Relaxed structures: CH on Mo0.5W0.5S2

In the stack, the two sheets are strained by up to about 3% to share a cell.

The stack (C38H38Mo6S24W6), relaxed in r2SCAN+rVV10:
112
Lattice="11.0032 0 0 5.5012 9.5293 0 0 0 22.5655" pbc="T T F"
S 7.334 0.002 7.002
S 4.586 1.586 7
S 10.085 1.59 7.002
S 7.337 3.174 7
S 12.836 3.178 7.002
S 4.583 4.767 7.002
S 10.087 4.762 7
S 7.334 6.355 7.002
S 12.838 6.351 7
S 4.586 7.939 7
S 10.085 7.943 7.002
S 7.336 9.527 7
W 5.499 0.005 8.56
Mo 2.754 1.583 8.56
W 8.249 1.594 8.56
Mo 5.504 3.171 8.559
W 11 3.182 8.56
Mo 8.255 4.76 8.559
W 13.751 4.77 8.56
Mo 11.006 6.348 8.56
W 5.498 6.358 8.56
W 8.249 7.946 8.56
Mo 13.757 7.936 8.56
Mo 5.504 9.524 8.56
S 7.334 0.002 10.118
S 4.586 1.587 10.12
S 10.084 1.59 10.117
S 7.337 3.174 10.121
S 12.836 3.179 10.117
S 4.583 4.767 10.118
S 10.087 4.762 10.12
S 7.334 6.354 10.117
S 12.838 6.351 10.121
S 4.585 7.938 10.12
S 10.085 7.943 10.117
S 7.336 9.527 10.119
H 1.758 0.003 12.895
H 8.418 0.504 12.893
H 4.074 1.006 12.893
H 10.734 1.507 12.894
H 6.391 2.009 12.892
H 2.047 2.51 12.894
H 8.707 3.012 12.892
H 4.364 3.513 12.892
H 11.024 4.015 12.893
H 6.68 4.517 12.892
H 13.34 5.018 12.892
H 8.996 5.52 12.892
H 4.653 6.022 12.892
H 11.313 6.523 12.892
H 6.969 7.025 12.894
H 13.629 7.526 12.892
H 9.286 8.028 12.893
H 4.943 8.529 12.894
H 11.602 9.031 12.892
C 1.758 0.003 14
C 8.418 0.504 14
C 4.074 1.005 14
C 10.735 1.507 14
C 6.39 2.009 14
C 2.048 2.51 14
C 8.707 3.012 14
C 4.363 3.513 14
C 11.024 4.015 14
C 6.68 4.517 14
C 13.34 5.018 14
C 8.997 5.52 14
C 4.653 6.022 14
C 11.313 6.523 14
C 6.969 7.025 14
C 13.63 7.526 14
C 9.285 8.028 14
C 4.943 8.53 14
C 11.602 9.031 14
C 0.31 0.17 14.46
C 6.97 0.671 14.46
C 2.626 1.173 14.46
C 9.287 1.675 14.46
C 4.943 2.176 14.46
C 11.603 2.678 14.46
C 7.259 3.179 14.459
C 2.916 3.681 14.46
C 9.576 4.182 14.459
C 5.232 4.684 14.459
C 11.892 5.185 14.459
C 7.549 5.687 14.46
C 14.209 6.188 14.46
C 9.865 6.69 14.46
C 5.522 7.192 14.46
C 12.182 7.693 14.459
C 7.838 8.195 14.46
C 14.498 8.696 14.46
C 10.154 9.198 14.46
H 0.31 0.17 15.566
H 6.97 0.672 15.566
H 2.626 1.173 15.566
H 9.286 1.675 15.566
H 4.943 2.176 15.566
H 11.603 2.678 15.566
H 7.259 3.179 15.566
H 2.916 3.681 15.566
H 9.576 4.182 15.566
H 5.232 4.684 15.566
H 11.892 5.185 15.566
H 7.549 5.687 15.566
H 14.209 6.189 15.566
H 9.865 6.69 15.566
H 5.522 7.192 15.566
H 12.182 7.693 15.566
H 7.838 8.195 15.566
H 14.498 8.696 15.566
H 10.155 9.198 15.566
